Relaxed structures: Pm-3m TbMg(110) on I4/mmm TiAl3(112)

4 cells of TbMg(110) on 3 of TiAl3(112), with [1-10] along [1-10]; the film is strained by +0.7% and +0.1% in the plane and +0.1% along its normal. The learned potential PET-MAD placed the film on the substrate, for up to three pairs of terminations. DFT then relaxed up to 6 Å on each side of the interface, with the rest of the substrate held and the rest of the film rigid, and the same atoms of each slab alone.

The interface (54 Al, 20 Mg, 20 Tb and 18 Ti atoms), relaxed in r2SCAN+rVV10:
112
Lattice="0 5.3961 0 -15.1633 0 0 0 0 38.4" pbc="T T F"
Al -12.444 0.004 6.793
Al -7.389 0.004 6.793
Al -2.335 0.004 6.793
Al -14.844 1.389 6.846
Al -9.789 1.389 6.846
Al -4.735 1.389 6.846
Al -14.846 4.015 6.847
Al -9.791 4.015 6.847
Al -4.737 4.015 6.847
Ti -12.25 2.7 6.9
Ti -7.196 2.7 6.9
Ti -2.141 2.7 6.9
Ti -10.835 0.001 9.089
Ti -5.78 0.001 9.089
Ti -0.726 0.001 9.089
Al -13.354 1.349 9.117
Al -8.3 1.349 9.117
Al -3.245 1.349 9.117
Al -13.353 4.047 9.118
Al -8.299 4.047 9.118
Al -3.244 4.047 9.118
Al -10.803 2.699 9.152
Al -5.748 2.699 9.152
Al -0.694 2.699 9.152
Al -14.43 0 11.399
Al -9.375 0 11.399
Al -4.321 0 11.399
Al -11.902 1.349 11.399
Al -6.848 1.349 11.399
Al -1.793 1.349 11.399
Ti -14.43 2.698 11.399
Ti -9.375 2.698 11.399
Ti -4.321 2.698 11.399
Al -11.902 4.047 11.399
Al -6.848 4.047 11.399
Al -1.793 4.047 11.399
Ti -12.989 0 13.68
Ti -7.935 0 13.68
Ti -2.88 0 13.68
Al -10.462 1.349 13.68
Al -5.408 1.349 13.68
Al -0.353 1.349 13.68
Al -12.989 2.698 13.68
Al -7.935 2.698 13.68
Al -2.88 2.698 13.68
Al -10.462 4.047 13.68
Al -5.408 4.047 13.68
Al -0.353 4.047 13.68
Al -9.005 1.322 15.929
Ti -11.566 2.696 15.926
Ti -1.436 2.697 15.904
Al -9.004 4.069 15.93
Al -14.06 1.337 15.952
Al -3.959 1.347 15.985
Ti -6.476 2.695 16.047
Al -3.959 4.048 15.988
Al -14.062 4.056 15.953
Al -11.565 5.394 15.99
Al -6.466 5.393 15.959
Al -1.421 5.395 15.953
Al -9.914 2.694 17.994
Al -15.122 2.695 18.113
Al -2.427 1.318 18.212
Al -2.428 4.071 18.221
Ti -15.12 5.393 18.234
Ti -5.076 5.395 18.226
Al -7.58 1.297 18.258
Al -12.593 1.365 18.299
Al -12.593 4.017 18.292
Al -7.572 4.079 18.262
Ti -10.145 5.391 18.272
Al -4.849 2.696 18.41
Tb -10.518 2.674 20.749
Mg -12.403 5.373 20.742
Mg -8.467 5.366 20.776
Mg -1.228 5.366 20.804
Tb -14.314 2.674 20.869
Tb -6.624 2.664 20.931
Tb -3.005 2.666 20.934
Mg -4.788 5.356 21.025
Tb -10.487 5.367 23.427
Mg -12.384 2.67 23.499
Mg -8.616 2.668 23.514
Tb -14.315 5.369 23.48
Mg -4.821 2.669 23.596
Mg -1.042 2.67 23.56
Tb -6.721 5.366 23.601
Tb -2.934 5.368 23.614
Tb -14.292 2.667 26.226
Tb -10.501 2.667 26.226
Tb -6.71 2.667 26.226
Tb -2.92 2.667 26.226
Mg -12.397 5.365 26.226
Mg -8.606 5.365 26.226
Mg -4.815 5.365 26.226
Mg -1.024 5.365 26.226
Mg -12.397 2.668 28.858
Mg -8.606 2.668 28.858
Mg -4.815 2.668 28.858
Mg -1.024 2.668 28.858
Tb -14.297 5.364 28.947
Tb -10.506 5.364 28.947
Tb -6.715 5.364 28.947
Tb -2.924 5.364 28.947
Tb -14.293 2.657 31.456
Tb -10.502 2.657 31.456
Tb -6.711 2.657 31.456
Tb -2.921 2.657 31.456
Mg -12.398 5.356 31.621
Mg -8.608 5.356 31.621
Mg -4.817 5.356 31.621
Mg -1.026 5.356 31.621

The strained slab of Pm-3m TbMg(110) alone (20 Mg and 20 Tb atoms), relaxed in r2SCAN+rVV10:
40
Lattice="0 5.3961 0 -15.1633 0 0 0 0 24" pbc="T T F"
Mg -12.393 5.356 6.554
Mg -8.602 5.356 6.554
Mg -4.812 5.356 6.554
Mg -1.021 5.356 6.554
Tb -14.288 2.659 6.832
Tb -10.497 2.659 6.832
Tb -6.707 2.659 6.832
Tb -2.916 2.659 6.832
Tb -14.289 5.361 9.254
Tb -10.498 5.361 9.254
Tb -6.708 5.361 9.254
Tb -2.917 5.361 9.254
Mg -12.394 2.663 9.392
Mg -8.603 2.663 9.392
Mg -4.812 2.663 9.392
Mg -1.021 2.663 9.392
Tb -14.288 2.664 12.002
Tb -10.497 2.664 12.002
Tb -6.706 2.664 12.002
Tb -2.916 2.664 12.002
Mg -12.393 5.362 12.002
Mg -8.602 5.362 12.002
Mg -4.811 5.362 12.002
Mg -1.02 5.362 12.002
Mg -12.393 2.664 14.633
Mg -8.602 2.664 14.633
Mg -4.811 2.664 14.633
Mg -1.02 2.664 14.633
Tb -14.293 5.361 14.723
Tb -10.502 5.361 14.723
Tb -6.711 5.361 14.723
Tb -2.92 5.361 14.723
Tb -14.289 2.653 17.232
Tb -10.498 2.653 17.232
Tb -6.707 2.653 17.232
Tb -2.917 2.653 17.232
Mg -12.394 5.353 17.396
Mg -8.604 5.353 17.396
Mg -4.813 5.353 17.396
Mg -1.022 5.353 17.396
